Relaxed crystal structures

La3TiSb5 (P63/mcm), relaxed in r2SCAN:
{"group": "P6_3/mcm", "cell": {"a": 9.615, "c": 6.314}, "sites": [["Sb", "4d", "1/3", "2/3", 0], ["Sb", "6g", 0.2472, 0, 0.25], ["Ti", "2b", 0, 0, 0], ["La", "6g", 0.6188, 0, 0.25]]}

La5Sb3As (P63/mcm), relaxed in r2SCAN:
{"group": "P6_3/mcm", "cell": {"a": 9.609, "c": 7.075}, "sites": [["La", "4d", "1/3", "2/3", 0], ["La", "6g", 0.2489, 0, 0.25], ["As", "2b", 0, 0, 0], ["Sb", "6g", 0.6049, 0, 0.25]]}

Ca2La3Sb3As (P63/mcm), relaxed in r2SCAN:
{"group": "P6_3/mcm", "cell": {"a": 9.473, "c": 7.138}, "sites": [["Ca", "4d", "1/3", "2/3", 0], ["La", "6g", 0.2492, 0, 0.25], ["As", "2b", 0, 0, 0], ["Sb", "6g", 0.6023, 0, 0.25]]}

Ca3La2Sb3As (P63/mcm), relaxed in r2SCAN:
{"group": "P6_3/mcm", "cell": {"a": 8.974, "c": 8.231}, "sites": [["La", "4d", "1/3", "2/3", 0], ["Ca", "6g", 0.2234, 0, 0.25], ["As", "2b", 0, 0, 0], ["Sb", "6g", 0.5734, 0, 0.25]]}

Ca3La2GeSb3 (P63/mcm), relaxed in r2SCAN:
{"group": "P6_3/mcm", "cell": {"a": 9.056, "c": 8.057}, "sites": [["La", "4d", "1/3", "2/3", 0], ["Ca", "6g", 0.2316, 0, 0.25], ["Ge", "2b", 0, 0, 0], ["Sb", "6g", 0.5792, 0, 0.25]]}

La3Y2Sb3As (P63/mcm), relaxed in r2SCAN:
{"group": "P6_3/mcm", "cell": {"a": 9.461, "c": 6.88}, "sites": [["Y", "4d", "1/3", "2/3", 0], ["La", "6g", 0.253, 0, 0.25], ["As", "2b", 0, 0, 0], ["Sb", "6g", 0.6017, 0, 0.25]]}

La2Y3Sb3As (P63/mcm), relaxed in r2SCAN:
{"group": "P6_3/mcm", "cell": {"a": 9.194, "c": 7.04}, "sites": [["La", "4d", "1/3", "2/3", 0], ["Y", "6g", 0.2425, 0, 0.25], ["As", "2b", 0, 0, 0], ["Sb", "6g", 0.6055, 0, 0.25]]}

Ce3TiSb5 (P63/mcm), relaxed in r2SCAN:
{"group": "P6_3/mcm", "cell": {"a": 9.484, "c": 6.255}, "sites": [["Sb", "4d", "1/3", "2/3", 0], ["Sb", "6g", 0.2509, 0, 0.25], ["Ti", "2b", 0, 0, 0], ["Ce", "6g", 0.6172, 0, 0.25]]}

La3Ac2Sb3As (P63/mcm), relaxed in r2SCAN:
{"group": "P6_3/mcm", "cell": {"a": 9.66, "c": 7.392}, "sites": [["Ac", "4d", "1/3", "2/3", 0], ["La", "6g", 0.2431, 0, 0.25], ["As", "2b", 0, 0, 0], ["Sb", "6g", 0.606, 0, 0.25]]}

La2Ac3Sb3As (P63/mcm), relaxed in r2SCAN:
{"group": "P6_3/mcm", "cell": {"a": 9.852, "c": 7.236}, "sites": [["La", "4d", "1/3", "2/3", 0], ["Ac", "6g", 0.2516, 0, 0.25], ["As", "2b", 0, 0, 0], ["Sb", "6g", 0.6031, 0, 0.25]]}

Sr2La3Sb3As (P63/mcm), relaxed in r2SCAN:
{"group": "P6_3/mcm", "cell": {"a": 9.595, "c": 7.371}, "sites": [["Sr", "4d", "1/3", "2/3", 0], ["La", "6g", 0.2445, 0, 0.25], ["As", "2b", 0, 0, 0], ["Sb", "6g", 0.6041, 0, 0.25]]}

Ba2La3Sb3As (P63/mcm), relaxed in r2SCAN:
{"group": "P6_3/mcm", "cell": {"a": 9.795, "c": 7.507}, "sites": [["Ba", "4d", "1/3", "2/3", 0], ["La", "6g", 0.2395, 0, 0.25], ["As", "2b", 0, 0, 0], ["Sb", "6g", 0.6113, 0, 0.25]]}
